Relaxed structures: amorphous SiO2/HfO2 with an oxide layer of 75% Ga and 25% Zr

Each slab has the added oxide between SiO2 below and HfO2 above. Learned potentials melted, quenched and relaxed it. DFT then relaxed only its middle, for up to 12 steps.

A slab (Ga6Hf24O109Si24Zr2), relaxed in r2SCAN:
165
Lattice="10.5 0 0 0 10.5 0 0 0 29" pbc="T T F"
O 6.931 1.698 5.316
O 6.355 4.455 5.545
O 7.755 9.486 5.54
O 8.863 3.273 5.665
O 6.727 7.056 5.815
O 9.401 7.14 5.903
Si 7.271 3.165 5.96
Si 6.895 0.259 6.117
O 5.298 10.439 6.12
O 0.881 2.665 6.153
O 4.234 6.1 6.23
Si 8.002 7.991 6.202
Si 5.842 5.8 6.361
O 1.516 6.285 6.368
O 3.029 1.208 6.737
Si 10.006 3.238 6.802
O 3.01 3.944 6.76
Si 10.464 6.344 6.909
Si 2.876 5.554 6.954
Si 2.219 2.569 7.072
O 10.113 4.796 7.248
Si 4.367 0.51 7.323
O 7.133 3.147 7.572
O 7.339 0.576 7.676
O 8.03 8.326 7.786
O 6.109 5.636 7.948
O 9.803 2.257 8.12
O 5.075 1.674 8.226
O 10.271 7.116 8.333
O 4.183 9.731 8.285
Si 6.678 1.872 8.443
O 2.779 5.827 8.553
O 1.797 2.549 8.651
Si 8.895 7.682 8.991
Si 0.369 2.157 9.326
Si 6.253 6.35 9.405
O 5.316 7.672 9.477
O 2.708 8.229 9.639
Si 4.223 8.884 9.647
O 7.839 6.63 9.655
Si 2.48 6.659 9.907
O 0.206 0.713 9.985
O 7.152 1.852 9.974
O 9.425 8.674 10.104
O 0.003 3.276 10.475
O 5.765 5.321 10.576
O 1.147 5.961 10.605
O 4.567 9.804 10.909
O 3.273 6.52 11.404
Zr 9.809 10.057 11.363
Si 7.387 2.137 11.523
O 7.261 3.671 11.903
O 8.96 1.755 11.974
Si 10.34 2.783 11.994
Si 6.237 4.928 12.075
Si 1.927 5.822 12.05
O 1.087 1.831 12.328
O 8.187 9.464 12.424
O 6.367 1.278 12.467
Ga 4.737 10.353 12.607
O 2.538 4.466 12.742
O 0.748 9.764 12.675
O 7.037 6.104 12.784
O 10.19 3.964 13.062
O 5.071 4.385 13.093
O 0.906 6.328 13.209
O 3.133 0.396 13.253
Si 1.543 0.549 13.256
O 5.762 9.2 13.621
Si 7.412 9.296 13.8
Si 3.682 4.567 13.903
Si 0.205 5.131 14.117
Ga 6.833 1.634 14.283
Ga 7.83 6.127 14.393
O 7.951 0.178 14.653
O 0.89 1.045 14.684
O 7.612 7.946 14.673
O 5.21 1.062 14.795
O 3.469 3.157 14.836
O 3.723 5.941 14.815
O 9.458 5.697 14.918
O 7.291 3.08 15.181
O 1.348 4.63 15.157
Hf 5.509 7.672 15.581
Si 4.309 1.97 15.69
O 6.556 5.72 15.734
Hf 1.475 2.653 15.821
O 10.035 2.948 15.942
O 3.535 8.335 16.015
Zr 9.476 0.739 16.104
O 10.423 9.535 16.115
Ga 2.619 6.645 16.261
O 6.232 9.274 16.299
O 3.113 1.125 16.39
O 5.029 2.817 16.872
Hf 6.827 4.029 16.864
Ga 3.42 9.814 17.167
O 1.179 7.109 17.389
O 0.519 1.385 17.466
O 5.507 7.283 17.58
O 8.504 10.139 17.637
O 8.381 2.154 17.683
O 1.786 3.485 17.681
O 3.287 5.689 17.707
O 8.642 7.621 17.886
Hf 10.426 8.756 17.906
Hf 10.029 3.383 18.007
O 8.373 4.731 17.959
Hf 6.881 8.79 18.11
O 1.939 9.714 18.251
O 4.833 10.079 18.311
Hf 3.675 3.605 18.449
O 5.585 4.552 18.506
O 0.019 4.975 19.201
Hf 1.738 6.149 19.243
Hf 1.351 0.834 19.257
Hf 8.44 0.875 19.306
Hf 8.8 6.223 19.285
Hf 4.897 6.3 19.251
O 10.243 10.15 19.485
Ga 5.386 0.718 19.602
O 3.338 1.899 19.57
O 10.221 2.238 19.739
O 6.827 7.168 19.731
O 10.454 7.42 19.738
O 6.94 10.016 19.708
O 6.704 2.064 19.773
O 3.269 7.454 19.78
O 3.262 4.797 19.924
O 1.558 0.98 21.42
O 5.061 0.981 21.419
O 8.556 0.975 21.417
O 1.553 6.229 21.418
O 5.059 6.231 21.415
O 8.562 6.224 21.416
O 1.559 3.506 21.608
O 5.058 3.507 21.606
O 8.558 3.5 21.612
O 1.559 8.755 21.609
O 5.058 8.757 21.607
O 8.56 8.752 21.609
Hf 3.308 2.39 21.901
Hf 6.807 2.387 21.902
Hf 10.309 2.387 21.901
Hf 3.307 7.641 21.898
Hf 6.807 7.639 21.897
Hf 10.308 7.635 21.902
Hf 1.558 4.973 23
Hf 5.058 4.974 22.997
Hf 8.558 4.972 23
Hf 1.559 10.222 23.002
Hf 5.059 10.223 23
Hf 8.558 10.221 23
O 3.309 1.015 23.372
O 6.809 1.014 23.376
O 10.306 1.012 23.372
O 3.309 3.824 23.426
O 6.805 3.825 23.427
O 10.31 3.822 23.427
O 3.307 6.265 23.368
O 6.808 6.266 23.368
O 10.306 6.263 23.377
O 3.309 9.073 23.428
O 6.807 9.073 23.423
O 10.309 9.072 23.428

A slab (Ga6Hf24O109Si24Zr2), relaxed in r2SCAN:
165
Lattice="10.5 0 0 0 10.5 0 0 0 29" pbc="T T F"
O 0.493 5.216 5.261
O 2.573 7.153 5.449
O 10.473 7.84 5.704
O 10.097 2.412 5.864
Si 1.056 6.641 5.886
O 5.292 7.533 5.968
O 3.752 9.564 6.001
O 7.954 8.522 6.114
Si 0.107 3.94 6.253
O 7.368 5.939 6.328
Si 3.743 7.962 6.301
O 5.491 1.182 6.467
Si 6.806 7.455 6.584
O 10.063 10.273 6.591
O 2.925 1.389 6.74
Si 9.496 8.738 6.656
Si 4.159 0.345 6.893
O 8.011 1.134 7.001
Si 9.605 1.288 6.972
O 1.523 3.655 6.957
O 6.892 3.44 7.121
O 9.396 4.462 7.19
Si 6.64 1.864 7.398
Si 7.82 4.749 7.354
O 1.114 6.364 7.478
Si 2.595 2.684 7.63
O 3.906 3.559 7.949
O 3.295 7.754 7.865
O 6.683 7.696 8.196
O 9.544 8.254 8.217
O 5.128 5.672 8.417
O 4.412 10.347 8.429
O 10.08 1.79 8.466
Si 2.109 6.927 8.61
O 7.615 5.301 8.872
O 6.284 1.548 8.964
O 2.072 2.208 9.066
Si 4.027 4.717 9.07
Si 6.416 6.373 9.08
O 2.735 5.648 9.395
O 1.236 7.98 9.547
Si 5.419 0.353 9.589
Si 0.588 2.053 9.692
Si 10.077 8.084 9.713
O 6.473 9.745 10.071
O 4.375 3.854 10.44
O 9.74 6.671 10.416
O 0.003 3.342 10.463
O 6.332 6.68 10.649
O 9.176 9.209 10.552
O 4.544 1.071 10.743
O 0.852 0.948 10.879
Si 7.701 9.687 11.167
Si 4.281 2.533 11.396
O 7.834 0.644 11.811
Si 10.021 3.588 12.007
Si 9.861 6.48 12.033
O 2.816 2.4 12.094
O 8.448 3.443 12.22
Si 6.88 6.999 12.164
O 7.124 8.604 12.228
Si 1.462 1.517 12.286
O 0.045 5.061 12.408
O 8.328 6.37 12.527
Ga 7.296 2.14 12.594
O 5.44 2.667 12.572
O 0.338 7.623 12.615
O 0.365 2.523 12.938
O 5.761 6.397 13.147
O 1.698 0.232 13.276
Ga 0.555 9.149 13.501
O 9.458 9.821 13.924
O 4.325 1.035 14.272
O 6.865 2.25 14.447
Si 5.184 2.416 14.534
Ga 5.764 5.283 14.531
O 4.508 3.925 14.629
O 7.791 7.894 14.925
O 1.682 8.958 14.956
Zr 2.778 0.342 15.2
Si 8.61 9.257 15.158
O 7.431 5.073 15.337
O 2.056 2.147 15.551
O 0.072 4.921 15.646
O 7.559 10.399 15.612
Zr 1.782 4.11 15.886
O 5.344 6.346 16.052
O 2.639 6.036 16.24
O 5.325 2.189 16.258
Ga 7.007 7.119 16.309
Ga 2.28 7.872 16.268
Hf 7.364 1.617 16.408
O 9.637 8.956 16.407
O 3.656 9.191 16.45
O 9.095 2.731 16.516
Hf 8.846 4.777 16.612
Ga 4.176 5.928 17.345
O 8.153 6.492 17.706
O 6.368 8.287 17.667
O 1.309 3.618 17.784
O 3.705 0.805 17.94
O 6.843 3.479 17.872
O 1.308 8.043 17.859
O 0.941 0.642 18.044
O 8.876 0.637 17.972
O 6.273 0.639 18.068
Hf 4.766 9.476 18.13
O 3.914 4.313 18.195
Hf 10.248 9.474 18.157
Hf 10.071 2.323 18.349
Hf 4.961 2.445 18.301
O 3.953 7.32 18.514
O 9.329 4.282 18.621
Hf 7.303 7.598 19.313
O 8.691 9.076 19.432
Hf 2.353 0.673 19.528
Hf 2.259 3.975 19.53
Hf 7.597 0.442 19.605
Hf 7.621 3.943 19.64
Hf 2.296 7.745 19.619
O 3.441 9.47 19.672
O 3.451 2.381 19.795
O 8.675 2.175 19.867
O 6.166 2.33 20.011
O 0.94 2.384 19.99
O 1.63 5.846 19.964
O 6.661 5.78 19.981
O 0.95 9.346 20.001
O 6.177 9.302 19.967
O 4.516 0.572 21.622
O 9.767 0.569 21.618
O 4.516 4.075 21.624
O 9.768 4.07 21.614
O 4.516 7.572 21.625
O 9.765 7.569 21.615
O 1.796 0.568 21.822
O 7.046 0.568 21.808
O 1.797 4.067 21.818
O 7.046 4.068 21.809
O 1.796 7.57 21.82
O 7.043 7.566 21.816
Hf 0.683 2.318 22.103
Hf 5.931 2.317 22.099
Hf 0.684 5.818 22.1
Hf 5.929 5.816 22.107
Hf 0.683 9.317 22.103
Hf 5.931 9.318 22.102
Hf 3.27 0.568 23.21
Hf 8.517 0.566 23.2
Hf 3.269 4.068 23.211
Hf 8.519 4.065 23.199
Hf 3.269 7.568 23.212
Hf 8.52 7.564 23.201
O 2.124 2.318 23.635
O 4.566 2.321 23.576
O 7.373 2.316 23.623
O 9.815 2.321 23.574
O 2.123 5.819 23.631
O 4.566 5.819 23.586
O 7.374 5.814 23.629
O 9.815 5.815 23.571
O 2.125 9.319 23.634
O 4.568 9.321 23.58
O 7.375 9.319 23.624
O 9.816 9.314 23.574

A slab (Ga6Hf24O109Si24Zr2), relaxed in r2SCAN:
165
Lattice="10.5 0 0 0 10.5 0 0 0 29" pbc="T T F"
O 1.396 0.926 5.387
O 4.021 1.155 5.429
O 2.792 8.955 5.434
O 6.609 2.054 5.583
O 0.823 3.657 5.693
Si 2.76 0.124 5.848
O 9.337 1.757 5.835
O 4.261 6.503 5.884
O 4.731 3.863 5.957
Si 0.438 2.083 6.077
Si 5.057 2.26 6.115
O 1.676 6.366 6.282
Si 2.963 7.455 6.265
O 9.622 5.495 6.494
Si 7.914 2.068 6.588
Si 0.707 5.04 6.631
Si 5.08 5.308 6.683
O 6.716 5.609 6.695
O 8.079 3.522 7.292
Si 8.201 5.135 7.264
O 2.84 0.066 7.467
O 0.707 1.94 7.659
O 5.08 1.998 7.728
O 3.342 8.028 7.742
O 7.493 1.018 7.778
O 5.368 9.921 8.041
O 1.086 4.467 8.143
O 4.499 5.243 8.212
Si 3.788 9.513 8.235
Si 6.01 0.874 8.457
O 8.447 5.785 8.721
Si 0.792 3.009 8.862
O 9.932 2.624 9.727
O 2.085 2.834 9.809
Si 4.886 5.782 9.765
O 4.673 7.382 9.799
O 3.358 9.586 9.786
O 5.939 1.008 10.049
O 6.461 5.644 10.124
Si 7.967 6.256 10.175
O 9.394 10.438 10.176
O 8.316 7.873 10.369
Si 9.652 1.424 10.786
Si 4.058 8.487 10.766
O 0.404 8.439 10.937
Si 9.37 8.986 10.963
O 4.05 5.177 11.085
Ga 2.441 2.048 11.333
O 8.819 5.479 11.296
Si 5.255 0.464 11.427
O 5.193 9.338 11.531
O 3.784 1.015 11.71
O 0.558 1.443 11.729
O 2.913 7.857 11.706
O 8.53 1.794 11.87
O 0.881 6.079 11.866
Si 1.333 7.627 11.992
Si 10 5.394 12.393
O 5.639 6.692 12.484
O 9.074 9.368 12.494
O 6.2 0.934 12.59
O 10.338 3.835 12.592
Si 4.579 5.493 12.653
Si 7.542 1.567 13.148
Si 0.491 2.484 13.091
O 2.147 2.628 13.178
O 4.952 3.999 13.214
O 1.235 8.092 13.534
O 9.49 6.1 13.747
O 7.244 2.972 13.825
O 3.823 6.14 14.015
Si 8.595 9.502 14.039
O 10.28 1.726 14.247
O 7.438 8.428 14.223
O 8.019 0.502 14.268
Si 6.047 3.869 14.439
Hf 5.844 7.377 14.419
O 6.718 5.376 14.534
Ga 2.683 8.857 14.463
O 2.005 0.035 14.696
Ga 2.937 1.687 14.671
O 4.526 8.978 14.687
O 4.636 1.285 14.907
O 9.837 9.371 15.09
Ga 8.442 5.29 15.162
O 1.151 5.45 15.2
Zr 0.122 7.126 15.455
O 8.981 3.687 15.727
Ga 2.849 5.865 15.651
Hf 0.34 0.624 15.828
O 5.541 3.5 15.896
O 2.287 7.77 15.885
O 1.786 2.203 16.024
Ga 4.97 10.394 15.951
O 8.92 6.625 16.248
O 6.017 7.246 16.372
O 3.284 4.871 17.208
O 6.396 10.075 17.152
O 0.841 9.875 17.37
O 0.552 7.133 17.53
O 3.819 9.857 17.474
O 10.157 1.607 17.572
Hf 9.031 3.392 17.609
O 7.308 4.597 17.672
O 3.896 2.237 17.771
Hf 2.071 3.236 17.785
O 0.348 4.342 17.79
O 3.765 7.262 17.802
Zr 5.768 3.137 17.896
Hf 5.425 8.293 17.889
O 7.53 2.009 17.976
Hf 2.076 8.315 17.982
Hf 7.107 0.345 19.038
Hf 0.347 0.351 19.083
Hf 3.762 0.691 19.129
Hf 0.232 5.889 19.135
O 1.899 1.69 19.163
Hf 3.742 5.763 19.17
Hf 7.461 5.826 19.224
O 5.756 6.902 19.281
O 9.033 6.94 19.297
O 5.56 1.608 19.43
O 5.361 4.37 19.5
O 2.014 6.932 19.538
O 8.983 10.108 19.481
O 9.034 4.333 19.603
O 2.232 4.36 19.586
O 5.533 9.586 19.598
O 2.064 9.669 19.597
O 0.284 0.3 21.247
O 3.794 0.3 21.25
O 3.792 5.549 21.248
O 0.288 5.552 21.247
O 7.286 5.551 21.248
O 7.284 0.301 21.25
O 0.288 3.021 21.436
O 3.79 3.019 21.439
O 7.293 3.021 21.44
O 3.788 8.271 21.448
O 7.282 8.27 21.449
O 0.284 8.272 21.451
Hf 2.04 4.135 21.725
Hf 5.541 4.137 21.725
Hf 9.04 4.135 21.727
Hf 2.036 9.383 21.732
Hf 5.536 9.387 21.737
Hf 9.033 9.384 21.734
Hf 0.286 1.548 22.831
Hf 3.788 1.548 22.832
Hf 7.288 1.549 22.834
Hf 0.285 6.794 22.837
Hf 3.787 6.795 22.837
Hf 7.283 6.795 22.838
O 2.036 0.249 23.204
O 9.034 0.249 23.206
O 5.537 0.253 23.213
O 2.036 5.495 23.203
O 5.537 5.498 23.207
O 9.037 5.497 23.205
O 2.037 2.691 23.25
O 5.539 2.695 23.252
O 9.041 2.693 23.256
O 2.036 7.938 23.259
O 5.533 7.942 23.266
O 9.032 7.939 23.261

A slab (Ga6Hf24O109Si24Zr2), relaxed in r2SCAN:
165
Lattice="10.5 0 0 0 10.5 0 0 0 29" pbc="T T F"
O 1.267 0.123 5.399
O 0.49 7.967 5.503
O 6.557 0.323 5.593
O 2.345 2.781 5.571
O 9.202 10.196 5.639
O 3.813 0.568 5.71
O 9.549 5.747 5.891
Si 2.338 1.19 6.028
O 5.148 8.707 6
Si 0.176 9.542 5.971
O 1.743 5.409 6.056
O 7.135 4.186 6.217
O 4.388 4.452 6.284
Si 0.481 6.482 6.289
O 7.004 6.656 6.312
Si 5.132 10.328 6.256
Si 2.765 4.144 6.426
Si 7.849 10.387 6.524
Si 8.097 5.47 6.592
Si 6.256 7.944 6.931
Si 5.749 4.013 7.107
O 7.51 8.94 7.195
O 1.971 1.234 7.612
O 0.181 9.492 7.585
O 5.652 2.505 7.661
O 7.8 0.941 7.785
O 5.297 0.058 7.882
O 0.517 6.892 7.863
O 2.685 3.723 7.996
O 8.501 5.274 8.168
O 5.387 7.601 8.261
Si 6.307 1.23 8.433
O 5.978 4.854 8.498
Si 2.272 2.344 8.741
Si 0.326 8.301 8.653
Si 5.742 6.294 9.279
O 9.338 7.856 9.271
Si 8.753 6.332 9.422
O 0.903 2.626 9.562
O 3.413 2.013 9.84
O 1.272 8.706 9.872
O 6.35 1.111 10
O 7.22 6.486 10.015
O 8.821 2.68 10.116
O 10.325 0.338 10.194
Si 10.213 1.941 10.414
O 9.851 5.561 10.384
O 4.544 6.196 10.364
Si 0.946 9.906 10.93
O 2.33 0.142 11.225
O 2.003 6.39 11.207
Si 3.227 1.459 11.365
Si 6.135 1.586 11.519
Ga 8.072 3.587 11.451
O 6.314 3.192 11.566
Si 0.46 5.933 11.56
Si 3.587 6.239 11.69
O 4.664 1.135 12.002
O 10.483 2.128 12.023
O 2.525 2.532 12.349
O 0.755 4.582 12.341
O 0.384 9.425 12.345
O 7.288 0.867 12.397
O 10.101 6.99 12.432
O 3.802 4.921 12.633
O 4.052 7.463 12.63
Si 1.065 3.089 12.768
O 8.505 4.226 13.028
Si 9.888 8.422 13.142
O 8.411 9.09 13.121
Si 7.708 10.456 13.676
Ga 4.567 4.456 14.148
O 2.86 9.551 14.154
O 0.851 3.024 14.349
Ga 3.732 7.971 14.296
O 5.792 2.96 14.4
Ga 7.405 3.954 14.394
O 8.733 0.871 14.573
O 6.421 10.188 14.571
O 6.205 5.467 14.696
O 10.41 8.331 14.655
Hf 10.061 2.035 15.383
Zr 1.428 9.29 15.417
O 5.33 7.786 15.457
O 3.623 3.806 15.611
Ga 4.668 2.231 15.669
Si 6.538 6.689 15.732
O 7.943 7.442 15.749
O 0.801 0.613 15.803
O 8.543 3.644 15.783
O 2.681 7.514 15.804
O 4.248 0.502 15.996
Ga 5.574 9.618 16.038
O 6.712 6.042 17.295
O 9.716 2.141 17.475
O 6.882 9.498 17.474
O 4.492 2.395 17.569
O 4.254 5.775 17.586
O 4.332 9.149 17.601
O 1.824 9.33 17.577
O 9.511 9.278 17.59
O 7.162 2.169 17.695
O 1.998 2.256 17.658
O 1.736 5.67 17.664
O 9.355 5.724 17.698
Hf 8.479 3.88 17.817
Hf 3.136 4.077 17.836
Hf 3.072 7.412 17.807
Hf 8.427 7.526 17.758
Hf 3.217 0.537 17.886
Zr 8.407 0.476 18.038
Hf 0.63 2.221 19.138
Hf 0.419 5.724 19.139
Hf 5.66 5.797 19.102
Hf 0.489 9.235 19.139
Hf 5.782 2.333 19.154
Hf 5.698 9.212 19.18
O 4.652 0.545 19.302
O 9.899 3.876 19.29
O 9.893 7.518 19.316
O 9.892 0.518 19.427
O 4.592 4.043 19.375
O 7.147 4.12 19.436
O 4.591 7.492 19.417
O 7.165 7.562 19.449
O 1.887 7.538 19.537
O 7.171 0.443 19.638
O 1.939 0.482 19.583
O 1.91 3.978 19.592
O 0.785 2.262 21.245
O 0.776 5.766 21.249
O 6.028 5.762 21.235
O 6.031 9.257 21.244
O 6.031 2.268 21.25
O 0.778 9.256 21.251
O 3.309 2.26 21.444
O 8.557 2.264 21.439
O 3.302 5.762 21.437
O 8.556 5.764 21.448
O 3.306 9.26 21.438
O 8.557 9.265 21.451
Hf 2.194 0.51 21.73
Hf 7.444 0.514 21.734
Hf 2.192 4.011 21.728
Hf 7.441 4.014 21.729
Hf 2.188 7.511 21.732
Hf 7.444 7.513 21.729
Hf 4.777 2.261 22.833
Hf 10.028 2.264 22.828
Hf 4.779 5.761 22.82
Hf 10.027 5.763 22.836
Hf 4.777 9.258 22.826
Hf 10.029 9.262 22.838
O 0.822 0.513 23.201
O 6.07 0.511 23.202
O 0.821 4.015 23.201
O 6.071 4.018 23.201
O 0.821 7.514 23.21
O 6.07 7.508 23.197
O 3.631 0.509 23.257
O 8.882 0.52 23.262
O 3.63 4.013 23.254
O 8.88 4.012 23.258
O 3.63 7.511 23.253
O 8.879 7.514 23.263

A slab (Ga6Hf24O109Si24Zr2), relaxed in r2SCAN:
165
Lattice="10.5 0 0 0 10.5 0 0 0 29" pbc="T T F"
O 7.506 3.908 5.215
O 5.923 6.235 5.405
O 10.264 2.8 5.492
Si 8.931 3.667 6.001
O 4.933 3.802 6.048
Si 6.281 4.722 5.976
O 3.517 6.931 6.034
O 5.306 8.948 6.047
O 1.143 0.468 6.122
O 2.437 2.69 6.129
O 4.754 1.205 6.34
O 9.44 5.187 6.311
Si 5.055 7.336 6.27
Si 0.943 2.064 6.408
O 1.452 8.335 6.529
Si 3.985 2.627 6.677
O 1.377 5.684 6.853
Si 2.263 7.018 7.037
Si 4.836 10.209 7.005
Si 1.723 9.815 7.107
O 8.547 2.899 7.384
O 3.308 9.922 7.433
O 6.855 5.044 7.465
Si 10.419 5.594 7.532
O 5.298 7.05 7.857
O 0.447 2.175 7.977
O 3.798 2.827 8.282
O 10.167 6.987 8.309
O 5.816 10.239 8.311
Si 6.586 6.3 8.45
O 7.691 7.498 8.515
O 1.031 9.946 8.529
Si 9.658 3 8.562
O 2.628 7.058 8.617
O 10.247 4.505 8.714
Si 4.518 3.97 9.417
Si 9.082 7.452 9.411
O 5.672 5.208 9.466
O 4.354 8.652 9.766
Si 5.163 10.018 9.783
O 3.154 4.614 10.004
Si 3.073 7.745 10.006
O 9.643 8.836 10.027
Si 0.653 9.486 10.014
O 9.191 2.527 10.058
O 4.079 0.597 10.255
O 5.044 2.95 10.551
O 8.774 6.364 10.562
O 1.73 8.431 10.575
O 6.365 9.935 10.85
O 0.755 0.233 10.987
O 3.593 6.831 11.227
Si 4.071 1.869 11.253
O 2.481 2.214 11.442
Si 3.096 5.306 11.469
Si 9.237 2.732 11.684
O 9.433 4.314 12.041
O 1.572 5.353 11.97
Si 8.501 5.675 12.007
Si 1.371 1.224 12.091
O 7.013 5.272 12.3
Si 6.457 9.329 12.334
O 10.496 2.035 12.441
O 7.878 2.205 12.426
O 7.279 7.954 12.368
O 4.023 4.69 12.605
O 4.672 1.57 12.694
O 5.032 9.362 13.144
O 7.603 10.235 13.12
O 9.361 6.483 13.196
Ga 5.561 5.227 13.344
O 2.068 0.495 13.397
Ga 8.692 8.343 13.482
O 10.245 9.209 13.518
Si 7.586 1.251 13.715
Zr 0.67 5.47 13.66
O 2.174 7.728 13.98
Ga 3.948 8.096 14.063
Hf 4.334 0.79 14.444
O 0.726 3.711 14.371
O 5.288 6.861 14.366
O 6.316 1.208 14.728
Hf 1.226 9.493 14.671
O 8.771 1.553 14.802
O 5.838 4.174 14.775
O 8.083 8.114 15.22
Ga 10.492 2.349 15.277
O 3.589 9.497 15.396
O 3.817 2.139 15.711
O 3.188 5.122 15.677
O 0.638 6.166 15.703
Ga 6.502 7.127 15.739
O 0.74 0.795 15.868
Zr 4.732 3.823 16.247
O 7.711 5.872 16.287
O 0.291 8.808 16.363
Ga 7.997 1.947 16.495
Si 2.071 5.887 16.518
Hf 9.428 7.214 16.506
O 9.448 3.268 16.581
O 6.6 2.944 17.08
O 5.757 7.935 17.191
O 2.562 7.206 17.298
O 8.402 0.536 17.625
Hf 3.854 8.988 17.581
O 1.647 4.964 17.808
O 5.485 5.174 17.841
Hf 0.494 10.388 17.823
Hf 7.454 4.599 17.921
O 8.73 8.323 17.962
O 5.243 10.314 17.976
O 9.33 5.729 18.069
O 2.331 10.097 18.087
Hf 10.495 3.851 18.417
Hf 6.983 9.505 18.361
O 0.31 1.91 18.495
O 8.61 3.242 19.071
O 3.843 7.883 19.339
Hf 2.016 6.468 19.453
Hf 5.351 6.509 19.485
O 0.361 7.572 19.462
Hf 8.952 1.292 19.596
Hf 8.919 7.053 19.639
O 6.964 7.951 19.685
O 7.276 5.453 19.798
O 10.315 10.324 19.756
O 7.375 0.1 19.979
O 0.438 4.974 20.021
O 3.727 5.362 19.981
O 1.996 1.192 21.629
O 5.496 1.196 21.629
O 8.997 1.19 21.63
O 1.994 6.439 21.613
O 5.492 6.443 21.612
O 8.998 6.439 21.616
O 1.995 3.909 21.813
O 5.497 3.914 21.816
O 8.999 3.91 21.811
O 1.995 9.164 21.82
O 5.497 9.168 21.823
O 8.995 9.164 21.82
Hf 0.248 5.026 22.095
Hf 3.745 5.026 22.094
Hf 7.249 5.026 22.092
Hf 0.246 10.278 22.111
Hf 3.746 10.278 22.111
Hf 7.247 10.28 22.113
Hf 1.996 2.441 23.211
Hf 5.497 2.444 23.21
Hf 8.998 2.444 23.21
Hf 1.994 7.685 23.202
Hf 5.495 7.686 23.202
Hf 8.995 7.687 23.203
O 0.249 1.145 23.587
O 3.747 1.144 23.586
O 7.247 1.146 23.588
O 0.246 3.588 23.629
O 3.745 3.587 23.627
O 7.249 3.589 23.625
O 0.249 6.39 23.571
O 3.744 6.389 23.57
O 7.244 6.391 23.566
O 0.244 8.832 23.633
O 3.744 8.83 23.631
O 7.246 8.832 23.635
